Relaxed structures: Pnma SrNbO3(010) on P4/nmm BaHfN2(001)

1 cell of SrNbO3(010) on 2 of BaHfN2(001), with [001] along [110]; the film is strained by +2.7% and +2.6% in the plane and −1.3% along its normal. The learned potential PET-MAD placed the film on the substrate, for up to three pairs of terminations. DFT then relaxed up to 6 Å on each side of the interface, with the rest of the substrate held and the rest of the film rigid, and the same atoms of each slab alone.

The interface (12 Ba, 12 Hf, 24 N, 6 Nb, 18 O and 6 Sr atoms), relaxed in r2SCAN+rVV10:
78
Lattice="4.1228 4.1228 0 -4.1228 4.1228 0 0 0 48" pbc="T T F"
Ba 0.004 2.057 6.784
Ba 0.004 6.18 6.784
N -2.068 4.116 7.133
N 2.055 4.116 7.133
Hf -2.062 4.12 9.096
Hf 2.061 4.12 9.096
N 0 4.122 9.817
N -2.06 6.182 9.819
N 2.062 6.182 9.819
N 0 8.244 9.817
Hf 0.001 2.061 10.528
Hf 0.001 6.183 10.528
N 0 2.061 12.507
N 0 6.184 12.507
Ba -2.061 4.123 12.725
Ba 2.061 4.123 12.725
Ba 0 2.061 15.256
Ba 0 6.184 15.256
N -2.061 4.123 15.474
N 2.061 4.123 15.474
Hf -2.061 4.123 17.454
Hf 2.061 4.123 17.454
N 0 0 18.168
N -2.061 2.061 18.168
N 2.061 2.061 18.168
N 0 4.123 18.168
Hf 0 2.061 18.883
Hf 0 6.184 18.883
N 0 2.061 20.863
N 0 6.184 20.863
Ba -2.061 4.123 21.08
Ba 2.061 4.123 21.08
Ba 0 2.061 23.612
Ba 0 6.184 23.612
N -2.061 4.123 23.83
N 2.061 4.123 23.83
Hf -2.061 4.123 25.803
Hf 2.064 4.124 25.803
N -2.059 2.062 26.526
N -4.121 4.124 26.525
N 0.002 4.124 26.514
N -2.059 6.185 26.513
Hf 0.005 2.064 27.206
Hf 0 6.183 27.206
N 0.021 2.078 29.202
N -0.013 6.17 29.202
Ba -2.056 4.127 29.44
Ba 2.064 4.123 29.44
O -2.056 2.064 31.331
Nb -0.003 2.058 31.297
O -4.118 4.125 31.338
Nb 0.011 6.193 31.296
O 0.004 4.125 31.418
O -2.056 6.188 31.423
O -0.081 1.981 33.31
Sr -2.065 4.128 33.304
Sr 2.065 4.136 33.303
O 0.101 6.262 33.31
O 2.071 2.112 35.178
O -0.041 4.123 35.196
Nb 0.021 2.066 35.291
Nb 0.004 6.173 35.29
O -4.06 4.123 35.418
O 2.071 6.131 35.432
Sr -2.017 4.077 37.226
Sr 2.116 4.085 37.225
O 0.173 2.252 37.312
O -0.206 6.049 37.311
O -4.068 4.136 39.109
O 2.058 6.145 39.077
Nb 0.003 2.101 39.31
Nb -0.031 6.195 39.307
O -0.083 4.141 39.443
O 2.056 2.156 39.475
Sr -2.245 4.107 40.979
Sr 2.059 4.338 40.981
O -0.179 1.782 41.237
O 0.329 6.331 41.234

The strained slab of Pnma SrNbO3(010) alone (6 Nb, 18 O and 6 Sr atoms), relaxed in r2SCAN+rVV10:
30
Lattice="4.1228 4.1228 0 -4.1228 4.1228 0 0 0 23.04" pbc="T T F"
O -2.055 2.067 6.565
O -4.118 4.126 6.575
Nb -0.015 2.052 6.656
O 2.067 2.067 6.697
O 0.003 4.126 6.69
Nb 0.02 6.206 6.656
Sr -2.054 4.14 8.365
Sr 2.051 4.12 8.365
O -0.091 1.967 8.552
O 0.118 6.272 8.551
O 2.074 2.111 10.402
O -0.038 4.12 10.422
Nb 0.022 2.061 10.528
Nb 0.01 6.173 10.527
O -4.057 4.12 10.667
O 2.075 6.13 10.682
Sr -2.014 4.074 12.444
Sr 2.12 4.082 12.444
O 0.176 2.249 12.53
O -0.202 6.046 12.53
O -4.065 4.133 14.328
O 2.062 6.142 14.296
Nb 0.007 2.098 14.529
Nb -0.027 6.192 14.526
O 2.06 2.154 14.694
O -0.08 4.138 14.662
Sr -2.241 4.104 16.197
Sr 2.062 4.335 16.2
O -0.175 1.779 16.456
O 0.333 6.328 16.453
